Relaxed structures from a DFT study of these cases:
- interstitial B in RuSi (Pm-3m)
- a neutral Ru vacancy in RuSi (Pm-3m)
- B trapped at a vacancy of Ru in RuSi (Pm-3m)
- a neutral Si vacancy in RuSi (Pm-3m)
- B trapped at a vacancy of Si in RuSi (Pm-3m)
- B migration by the interstitial mechanism in RuSi (Pm-3m)

They can include metastable forms, forms that only their symmetry keeps from distorting, and reference structures, such as a clean host or a free molecule. Many lattices were held, and may come from another functional. Learned potentials proposed many of the starting structures, and made any amorphous part.

A perfect crystal (RuSi), loosely relaxed in r2SCAN+rVV10 with the lattice free:
{"group": "Pm-3m", "cell": {"a": 2.912}, "sites": [["Ru", "1a", 0, 0, 0], ["Si", "1b", 0.5, 0.5, 0.5]]}

A supercell (1 B, 54 Ru and 54 Si atoms), relaxed in r2SCAN:
109
Lattice="8.7551 0 8.7551 0 8.7551 8.7551 0 -8.7551 8.7551" pbc="T T T"
Si 1.459 -1.479 4.388
Si 1.459 1.434 4.396
Ru 2.92 -2.919 5.839
Ru 2.92 0 5.833
Ru 0.002 2.918 5.838
Ru 2.916 2.918 5.838
Si 1.459 -4.353 7.277
Si 1.459 -1.44 7.285
Si 4.391 -1.44 7.282
Si 1.459 1.466 7.294
Si 4.377 1.466 7.296
Si 1.459 4.37 7.294
Ru 2.934 -2.888 8.738
Ru 5.834 -2.92 8.753
Ru 2.92 0.011 8.75
Ru 5.838 0.001 8.753
Ru 0 2.918 8.755
Ru 2.919 2.918 8.755
Ru 5.835 2.918 8.757
Ru 2.92 5.825 8.75
Si 1.459 -7.697 10.214
B 1.459 -5.837 10.214
Si 4.396 -4.355 10.214
Si 1.458 -3.977 10.214
Si 7.285 -1.478 10.214
Si 1.459 -1.372 10.214
Si 4.388 -1.441 10.214
Si 7.277 1.436 10.214
Si 1.459 1.473 10.214
Si 4.377 1.466 10.214
Si 1.459 4.363 10.214
Si 4.377 4.37 10.214
Si 1.459 7.208 10.214
Ru 2.965 -5.837 11.72
Ru 2.934 -2.888 11.69
Ru 5.834 -2.92 11.675
Ru 2.92 0.011 11.677
Ru 5.838 0 11.675
Ru 8.738 -0.031 11.69
Ru 0 2.918 11.674
Ru 2.919 2.918 11.674
Ru 5.835 2.918 11.672
Ru 8.708 2.918 11.72
Ru 2.92 5.825 11.677
Ru 5.838 5.835 11.675
Ru 2.934 8.724 11.69
Si 4.382 -7.301 13.136
Si 4.382 -4.373 13.136
Si 7.296 -4.385 13.132
Si 7.282 -1.479 13.146
Si 1.459 -1.44 13.143
Si 4.391 -1.44 13.146
Si 1.459 1.466 13.134
Si 4.377 1.466 13.132
Si 7.291 1.454 13.136
Si 1.459 4.37 13.134
Si 4.377 4.37 13.132
Si 7.291 4.382 13.136
Si 4.391 7.276 13.146
Si 1.459 -4.353 13.15
Ru 5.837 -8.753 14.592
Ru 5.837 -5.837 14.592
Ru 2.92 -2.919 14.588
Ru 5.836 -2.922 14.591
Ru 8.752 -2.919 14.594
Ru 2.92 0 14.594
Ru 5.837 0.003 14.591
Ru 8.752 0.001 14.589
Ru 0.002 2.918 14.591
Ru 2.916 2.918 14.59
Ru 5.837 2.918 14.592
Ru 5.836 5.833 14.591
Ru 8.752 5.836 14.588
Si 7.291 -7.301 16.047
Si 7.291 -4.374 16.047
Si 1.459 -1.479 16.04
Si 4.391 -1.479 16.037
Si 7.282 -1.44 16.037
Si 1.459 1.434 16.032
Si 4.382 1.454 16.047
Si 4.382 4.382 16.047
Si 7.282 7.276 16.037
Si 4.377 -4.385 16.052
Si 7.296 1.466 16.052
Si 7.296 4.37 16.052
Ru 8.709 -5.837 17.464
Ru 5.838 -2.92 17.508
Ru 8.738 -2.888 17.493
Ru 2.934 -0.031 17.493
Ru 5.834 0.001 17.508
Ru 8.752 0.011 17.506
Ru 2.964 2.918 17.463
Ru 5.838 2.918 17.512
Ru 8.752 5.825 17.505
Ru 8.738 8.724 17.493
Si 7.277 -4.355 18.969
Si 4.388 -1.478 18.969
Si 7.285 -1.441 18.969
Si 4.396 1.436 18.969
Si 7.296 1.466 18.969
Si 7.296 4.37 18.969
Ru 8.738 -2.888 20.445
Ru 5.835 0.001 20.43
Ru 8.752 0.011 20.432
Ru 5.838 2.918 20.427
Ru 8.752 5.825 20.432
Si 7.282 -1.44 21.901
Si 7.296 1.466 21.887
Ru 8.753 0 23.349

A supercell (53 Ru and 54 Si atoms), relaxed in r2SCAN:
107
Lattice="8.7551 0 8.7551 0 8.7551 8.7551 0 -8.7551 8.7551" pbc="T T T"
Ru 0 -2.917 2.917
Ru 0 0.001 2.918
Ru 2.917 0 2.917
Ru 0 2.918 2.918
Si 1.465 -1.465 4.369
Si 1.465 1.466 4.369
Ru 0 -5.838 5.839
Ru 0 -2.918 5.837
Ru 2.917 -2.917 5.837
Ru 0 -0.001 5.839
Ru 2.918 0 5.837
Ru 5.838 0 5.838
Ru 0 2.918 5.837
Ru 2.917 2.917 5.837
Ru 0 5.838 5.838
Si 1.466 -4.384 7.29
Si 1.461 -1.46 7.295
Si 4.385 -1.465 7.289
Si 1.46 1.461 7.295
Si 4.385 1.466 7.29
Si 1.466 4.385 7.29
Ru 0 -5.843 8.756
Ru 2.917 -5.837 8.754
Ru 0 -2.916 8.755
Ru 2.918 -2.918 8.754
Ru 5.838 -2.917 8.754
Ru 0.001 0.002 8.757
Ru 2.92 0.001 8.755
Ru 5.845 0.001 8.755
Ru 2.918 2.92 8.755
Ru 5.837 2.918 8.755
Ru 0 5.846 8.755
Si 1.38 -7.375 10.135
Si 7.375 -1.38 10.136
Si 7.374 1.381 10.136
Si 1.381 7.375 10.136
Si 1.466 -4.384 10.22
Si 4.378 -4.377 10.207
Si 1.461 -1.459 10.216
Si 4.385 -1.465 10.22
Si 1.461 1.462 10.216
Si 4.385 1.466 10.22
Si 1.466 4.386 10.22
Si 4.378 4.378 10.207
Ru 2.917 -5.838 11.67
Ru 0 -2.917 11.673
Ru 2.918 -2.917 11.672
Ru 5.84 -2.916 11.67
Ru 0 0.001 11.674
Ru 2.918 0 11.673
Ru 5.838 0 11.672
Ru 0 2.918 11.674
Ru 2.917 2.918 11.672
Ru 5.839 2.916 11.671
Ru 2.916 5.839 11.67
Si 4.378 -7.302 13.132
Si 1.453 -4.377 13.132
Si 4.378 -4.377 13.132
Si 7.302 -4.377 13.133
Si 1.465 -1.465 13.141
Si 4.378 -1.453 13.132
Si 7.29 -1.465 13.124
Si 1.465 1.466 13.141
Si 4.378 1.454 13.132
Si 7.29 1.466 13.125
Si 1.453 4.378 13.133
Si 4.378 4.378 13.132
Si 7.302 4.378 13.133
Si 4.378 7.302 13.132
Ru 5.839 -5.839 14.594
Ru 2.916 -2.916 14.594
Ru 5.838 -2.917 14.592
Ru 0 0 14.594
Ru 2.917 0 14.593
Ru 5.837 0 14.592
Ru 2.916 2.916 14.593
Ru 5.838 2.917 14.593
Ru 5.839 5.839 14.594
Si 7.29 -4.384 16.045
Si 4.37 -1.465 16.044
Si 7.295 -1.46 16.05
Si 4.37 1.466 16.044
Si 7.294 1.461 16.05
Si 7.289 4.385 16.045
Si 7.375 -7.374 16.129
Si 4.378 -4.377 16.058
Si 1.381 -1.38 16.13
Si 1.381 1.381 16.13
Si 4.377 4.378 16.058
Si 7.375 7.375 16.13
Ru 2.918 -2.917 17.509
Ru 5.837 -2.918 17.509
Ru 2.911 0.001 17.51
Ru 5.836 0.001 17.51
Ru 5.835 2.919 17.51
Ru 8.754 2.921 17.511
Si 7.29 -4.384 18.975
Si 4.37 -1.465 18.975
Si 7.295 -1.46 18.971
Si 4.37 1.466 18.975
Si 7.294 1.461 18.971
Si 7.289 4.386 18.976
Ru 5.838 -2.917 20.427
Ru 5.837 0 20.428
Ru 5.838 2.917 20.428
Si 7.29 -1.465 21.896
Si 7.29 1.465 21.896

A supercell (1 B, 53 Ru and 54 Si atoms), relaxed in r2SCAN:
108
Lattice="8.7551 0 8.7551 0 8.7551 8.7551 0 -8.7551 8.7551" pbc="T T T"
Ru 0.041 -0.04 2.85
Si 1.466 -1.466 4.399
Si 1.462 1.463 4.371
Ru 2.898 2.919 5.836
Ru 2.921 -2.921 5.851
Ru 2.899 0.006 5.85
Si 1.445 -4.371 7.295
Si 1.458 -1.457 7.298
Si 4.371 -1.445 7.295
Si 1.462 1.465 7.29
Si 4.439 1.478 7.279
Si 1.463 4.381 7.293
Ru 5.807 0.013 8.745
Ru 2.9 2.905 8.749
Ru 0.009 -2.893 8.764
Ru 2.931 -2.93 8.759
Ru 2.893 -0.008 8.764
Ru 5.795 2.96 8.773
Ru 2.946 5.809 8.77
Ru 0.042 5.911 8.797
B 0.462 8.294 9.215
Si 1.427 -7.304 10.181
Si 1.454 -4.383 10.207
Si 4.378 -4.377 10.218
Si 1.462 -1.461 10.215
Si 4.384 -1.454 10.207
Si 7.305 -1.425 10.18
Si 1.457 1.458 10.211
Si 4.37 1.46 10.198
Si 7.231 1.524 10.244
Si 1.467 4.354 10.221
Si 4.401 4.354 10.197
Si 1.611 7.145 10.361
Ru 0.009 -0.008 11.643
Ru 2.915 -5.845 11.67
Ru 0.004 -2.93 11.686
Ru 2.921 -2.921 11.677
Ru 5.845 -2.914 11.67
Ru 2.93 -0.004 11.686
Ru 5.853 0.003 11.667
Ru 2.92 2.906 11.676
Ru 5.836 2.919 11.69
Ru 8.753 2.902 11.667
Ru 0.013 5.811 11.7
Ru 2.959 5.796 11.716
Ru 2.945 8.742 11.701
Si 4.384 -7.286 13.139
Si 1.466 -4.377 13.133
Si 4.388 -4.387 13.143
Si 7.287 -4.384 13.139
Si 1.452 -1.452 13.139
Si 4.378 -1.465 13.133
Si 7.293 -1.461 13.126
Si 7.307 1.448 13.121
Si 1.443 1.459 13.126
Si 4.381 1.454 13.135
Si 7.301 4.375 13.135
Si 1.443 4.353 13.157
Si 4.396 4.359 13.151
Si 4.402 7.312 13.157
Ru 5.795 -5.795 14.55
Ru 2.916 -2.915 14.601
Ru 5.837 -2.898 14.591
Ru 8.749 -2.899 14.605
Ru 2.912 0.001 14.608
Ru 5.83 0.006 14.584
Ru 8.743 0.012 14.555
Ru 2.933 2.918 14.591
Ru 5.84 2.915 14.595
Ru 8.749 2.925 14.584
Ru 0.016 2.96 14.551
Ru 5.837 5.822 14.591
Ru 8.754 5.844 14.608
Ru 5.796 8.739 14.55
Si 4.385 -4.384 16.043
Si 7.277 -4.439 16.034
Si 4.374 -1.463 16.048
Si 7.291 -1.462 16.045
Si 1.494 1.522 15.991
Si 7.288 1.467 16.043
Si 7.233 7.262 15.991
Si 1.428 -1.428 16.059
Si 4.371 1.45 16.06
Si 4.381 4.374 16.058
Si 7.306 4.385 16.06
Si 8.07 -8.07 16.817
Ru 8.743 -5.807 17.5
Ru 5.851 -2.899 17.505
Ru 5.8 0.011 17.498
Ru 8.73 0.026 17.482
Ru 2.911 2.902 17.508
Ru 5.83 2.926 17.505
Ru 8.744 2.955 17.498
Ru 5.853 5.844 17.508
Ru 2.844 -0.041 17.553
Si 7.295 -4.37 18.954
Si 4.402 -1.466 18.976
Si 7.298 -1.456 18.966
Si 4.374 1.464 18.972
Si 7.291 1.465 18.971
Si 7.292 4.381 18.972
Ru 5.849 -2.919 20.431
Ru 5.852 0.007 20.41
Ru 5.837 2.919 20.409
Ru 8.748 2.904 20.41
Si 7.296 -1.443 21.881
Si 7.277 1.478 21.951
Ru 8.744 0.012 23.305

A supercell (1 B, 53 Ru and 54 Si atoms), relaxed in r2SCAN:
108
Lattice="8.7551 0 8.7551 0 8.7551 8.7551 0 -8.7551 8.7551" pbc="T T T"
Ru 0.021 -0.021 2.899
Si 1.468 -1.468 4.372
Si 1.484 1.465 4.389
Ru 0 -2.915 5.832
Ru 2.917 -2.917 5.835
Ru 0.009 -0.009 5.84
Ru 2.915 0 5.832
Ru 0.008 2.923 5.848
Ru 2.919 2.918 5.839
Ru 0.001 5.834 5.835
Si 1.47 -4.379 7.281
Si 1.47 -1.47 7.307
Si 4.379 -1.47 7.281
Si 1.468 1.459 7.303
Si 4.381 1.461 7.289
Si 1.481 4.395 7.299
Ru 0.023 -5.835 8.725
Ru 0.004 -2.924 8.749
Ru 2.924 -0.004 8.749
Ru 5.835 -0.023 8.725
Ru 2.923 -5.833 8.757
Ru 2.918 -2.918 8.756
Ru 5.833 -2.923 8.757
Ru 0.004 -0.004 8.752
Ru 0.003 2.917 8.755
Ru 2.918 2.916 8.756
Ru 0 5.837 8.751
Ru 2.92 5.835 8.755
Si 7.743 1.012 9.652
Si 1.484 -7.325 10.149
Si 7.325 -1.484 10.149
Si 1.411 7.345 10.134
Si 1.464 -4.377 10.21
Si 4.378 -4.378 10.212
Si 1.46 -1.46 10.219
Si 4.377 -1.464 10.21
Si 1.466 1.459 10.216
Si 4.392 1.472 10.188
Si 1.466 4.38 10.221
Si 4.375 4.38 10.198
B 7.247 1.508 11.452
Ru 2.912 -8.751 11.668
Ru 0.035 -5.792 11.67
Ru 2.917 -5.839 11.673
Ru -0.001 -2.918 11.669
Ru 2.919 -2.919 11.67
Ru 5.839 -2.917 11.673
Ru 8.751 -2.912 11.668
Ru 0 0 11.667
Ru 2.918 0.001 11.669
Ru 5.792 -0.035 11.67
Ru 2.912 2.915 11.672
Ru 5.78 2.975 11.678
Ru 2.912 5.843 11.666
Si 4.377 -7.302 13.127
Si 1.462 -4.368 13.144
Si 4.369 -4.369 13.134
Si 7.302 -4.377 13.127
Si 1.466 -1.466 13.137
Si 4.368 -1.462 13.144
Si 7.29 -1.484 13.144
Si 1.465 1.463 13.131
Si 1.458 4.378 13.123
Si 4.364 4.391 13.149
Si 4.378 7.298 13.123
Si 4.352 1.454 13.152
Si 7.302 4.403 13.152
Si 7.295 1.461 13.393
Ru 5.84 -5.84 14.574
Ru 2.916 -2.916 14.595
Ru 5.837 -2.919 14.594
Ru 0 0.001 14.585
Ru 2.921 -0.001 14.591
Ru 5.832 -0.008 14.603
Ru 0.004 2.923 14.579
Ru 2.918 2.917 14.597
Ru 5.834 2.921 14.609
Ru 5.838 5.837 14.597
Si 7.3 -7.3 15.99
Si 7.295 -4.38 16.044
Si 4.391 -4.391 16.066
Si 4.361 -1.481 16.054
Si 7.296 -1.468 16.058
Si 1.409 1.386 16.093
Si 4.368 1.463 16.055
Si 7.296 1.459 16.099
Si 4.368 4.387 16.065
Si 7.292 4.387 16.055
Si 7.369 7.346 16.093
Si 1.355 -1.355 16.151
Ru 5.826 -5.826 17.48
Ru 5.839 -2.917 17.511
Ru 2.919 0 17.506
Ru 5.838 -0.003 17.51
Ru 5.837 2.918 17.512
Si 7.283 -4.392 18.944
Si 4.375 -1.466 18.976
Si 7.297 -1.466 18.971
Si 4.383 1.465 18.976
Si 7.296 1.459 18.974
Si 7.291 4.372 18.976
Ru 5.84 -2.912 20.428
Ru 5.835 0.001 20.425
Ru 5.837 2.919 20.425
Ru 8.754 2.92 20.425
Si 7.293 -1.465 21.886
Si 7.294 1.462 21.874
Ru 5.832 -0.004 23.334

A supercell (54 Ru and 53 Si atoms), relaxed in r2SCAN:
107
Lattice="8.7551 0 8.7551 0 8.7551 8.7551 0 -8.7551 8.7551" pbc="T T T"
Si 1.459 -1.367 4.379
Ru 0.004 -2.931 5.834
Ru 2.949 -0.031 5.87
Si 1.459 1.459 7.202
Si 1.46 -4.38 7.295
Si 1.46 -1.453 7.289
Si 4.362 -1.443 7.28
Si 4.371 1.459 7.289
Si 1.46 4.371 7.29
Ru 0.004 -5.841 8.743
Ru 0.002 -2.918 8.755
Ru 2.919 -2.917 8.757
Ru 0.004 0.004 8.77
Ru 2.914 0.005 8.77
Ru 5.837 0.004 8.756
Ru 0.004 2.914 8.77
Ru 2.914 2.915 8.77
Ru 5.836 2.92 8.756
Ru 0.003 5.837 8.756
Ru 2.919 5.838 8.757
Si 1.46 -4.384 10.223
Si 4.362 -4.393 10.232
Si 1.459 -1.457 10.217
Si 4.378 -1.458 10.215
Si 7.312 -1.443 10.232
Si 1.459 1.459 10.208
Si 4.376 1.46 10.217
Si 7.303 1.46 10.223
Si 1.46 4.376 10.217
Si 4.378 4.378 10.215
Si 1.46 7.303 10.223
Si 1.459 -7.296 10.31
Ru 2.949 -5.806 11.642
Ru 8.725 -0.03 11.642
Ru 0.004 -2.906 11.678
Ru 2.914 -2.906 11.679
Ru 5.837 -2.918 11.673
Ru 0.004 0.004 11.679
Ru 2.915 0.004 11.679
Ru 5.824 0.004 11.678
Ru 0.004 2.915 11.679
Ru 2.915 2.915 11.679
Ru 5.825 2.914 11.678
Ru 0.004 5.825 11.678
Ru 2.914 5.824 11.679
Ru 5.837 5.836 11.672
Si 4.285 -7.296 13.134
Si 1.46 -4.47 13.134
Si 4.37 -4.386 13.133
Si 7.298 -4.38 13.133
Si 1.459 -1.464 13.134
Si 4.375 -1.457 13.133
Si 7.304 -1.452 13.133
Si 1.46 1.459 13.134
Si 4.383 1.459 13.134
Si 7.388 1.46 13.133
Si 1.46 4.383 13.134
Si 4.376 4.375 13.133
Si 7.304 4.37 13.133
Si 4.37 7.303 13.133
Ru 2.949 -5.807 14.625
Ru 5.849 -5.842 14.589
Ru 0.005 -2.906 14.589
Ru 2.915 -2.906 14.589
Ru 5.837 -2.92 14.588
Ru 0.004 0.004 14.588
Ru 2.915 0.004 14.588
Ru 5.824 0.003 14.589
Ru 8.725 -0.031 14.625
Ru 0.004 2.914 14.589
Ru 2.915 2.914 14.588
Ru 5.825 2.914 14.589
Ru 8.725 2.949 14.626
Ru 2.915 5.824 14.59
Ru 5.838 5.836 14.587
Si 4.362 -4.394 16.035
Si 7.312 -1.443 16.035
Si 7.303 1.46 16.044
Si 7.312 4.362 16.035
Si 7.298 -7.296 16.05
Si 7.297 -4.378 16.051
Si 1.46 -1.457 16.05
Si 4.378 -1.459 16.051
Si 1.459 1.459 16.06
Si 4.376 1.459 16.05
Si 4.378 4.378 16.051
Si 7.297 7.297 16.051
Ru 5.838 -2.916 17.507
Ru 0.004 0.004 17.497
Ru 2.914 0.005 17.498
Ru 5.836 0.004 17.51
Ru 2.914 2.915 17.498
Ru 5.836 2.92 17.511
Ru 5.838 5.839 17.508
Si 7.312 -4.393 18.987
Si 7.296 -1.458 18.97
Si 4.362 -1.443 18.987
Si 4.371 1.46 18.978
Si 7.298 1.46 18.972
Si 7.296 4.378 18.97
Ru 8.725 -5.806 20.397
Ru 2.949 -0.031 20.397
Ru 5.849 0.004 20.433
Ru 5.849 2.914 20.433
Si 7.298 -1.457 21.888
Si 7.291 1.459 21.889
Ru 5.849 0.003 23.344

A supercell (1 B, 54 Ru and 53 Si atoms), relaxed in r2SCAN:
108
Lattice="8.7551 0 8.7551 0 8.7551 8.7551 0 -8.7551 8.7551" pbc="T T T"
Si 1.46 -1.422 4.337
B 1.459 1.458 5.222
Ru 0.001 -2.908 5.835
Ru 2.919 -2.908 5.835
Ru 0.01 0.009 5.812
Ru 2.91 0.009 5.812
Ru 5.827 0 5.835
Ru 0.01 2.909 5.812
Ru 0.001 5.826 5.835
Si 1.46 -4.378 7.292
Si 1.46 -1.471 7.296
Si 4.385 -1.466 7.302
Si 4.39 1.459 7.296
Si 1.46 4.389 7.296
Si 1.46 1.459 7.397
Ru 0.003 -5.84 8.732
Ru 0.001 0 8.748
Ru 2.92 -0.001 8.749
Ru 0.001 2.919 8.749
Ru 2.92 2.919 8.748
Ru 2.918 -2.918 8.756
Ru 5.836 -2.92 8.757
Ru 5.837 -0.002 8.756
Ru 5.837 2.917 8.756
Ru 2.918 5.836 8.756
Si 1.46 -4.387 10.213
Si 4.362 -4.394 10.229
Si 1.46 -1.462 10.216
Si 4.383 -1.464 10.219
Si 7.313 -1.443 10.229
Si 1.46 1.459 10.23
Si 4.381 1.459 10.216
Si 7.306 1.459 10.213
Si 1.46 4.38 10.216
Si 4.383 4.382 10.219
Si 1.46 7.306 10.214
Si 1.46 -7.296 10.286
Ru 2.947 -5.809 11.633
Ru 8.728 -0.027 11.634
Ru 0.002 -2.904 11.675
Ru 2.917 -2.903 11.675
Ru 5.837 -2.919 11.674
Ru 0.004 0.003 11.667
Ru 2.916 0.003 11.667
Ru 5.823 0.001 11.675
Ru 0.004 2.915 11.667
Ru 2.916 2.915 11.667
Ru 5.823 2.916 11.675
Ru 0.002 5.822 11.675
Ru 2.917 5.822 11.675
Ru 5.837 5.836 11.674
Si 4.341 -7.296 13.092
Si 1.46 -4.415 13.092
Si 4.371 -4.385 13.124
Si 7.296 -4.377 13.133
Si 1.46 -1.464 13.129
Si 4.379 -1.46 13.133
Si 7.304 -1.452 13.125
Si 1.46 1.459 13.128
Si 4.383 1.459 13.129
Si 7.334 1.459 13.092
Si 1.46 4.382 13.129
Si 4.379 4.378 13.133
Si 7.304 4.37 13.124
Si 4.371 7.303 13.125
Ru 2.91 -5.846 14.567
Ru 5.827 -5.837 14.59
Ru 2.92 -2.929 14.59
Ru 5.838 -2.918 14.589
Ru 2.922 -0.003 14.58
Ru 5.848 0 14.59
Ru 2.922 2.921 14.58
Ru 5.848 2.918 14.59
Ru 5.838 5.837 14.589
Si 7.297 -7.296 16.047
Si 7.297 -4.379 16.049
Si 1.46 -1.459 16.047
Si 4.377 -1.459 16.049
Si 4.378 1.459 16.047
Si 4.377 4.376 16.049
Si 7.298 7.296 16.049
Si 4.384 -4.372 16.057
Si 7.29 -1.466 16.058
Si 1.46 1.459 16.053
Si 7.285 1.459 16.051
Si 7.29 4.384 16.057
Ru 5.836 -2.92 17.512
Ru 8.754 -2.918 17.511
Ru 0.003 0.003 17.488
Ru 2.916 0.002 17.488
Ru 5.838 -0.001 17.511
Ru 2.916 2.916 17.487
Ru 5.838 2.917 17.511
Ru 8.754 5.836 17.511
Si 7.313 -4.395 18.984
Si 7.292 -1.464 18.974
Si 4.362 -1.443 18.984
Si 4.369 1.459 18.969
Si 7.294 1.459 18.971
Si 7.292 4.382 18.974
Ru 8.729 -5.809 20.389
Ru 2.947 -0.028 20.389
Ru 5.852 0.002 20.43
Ru 5.852 2.917 20.43
Si 7.296 -1.46 21.888
Si 7.292 1.459 21.884
Ru 8.753 -0.003 23.335
Ru 8.753 2.921 23.335
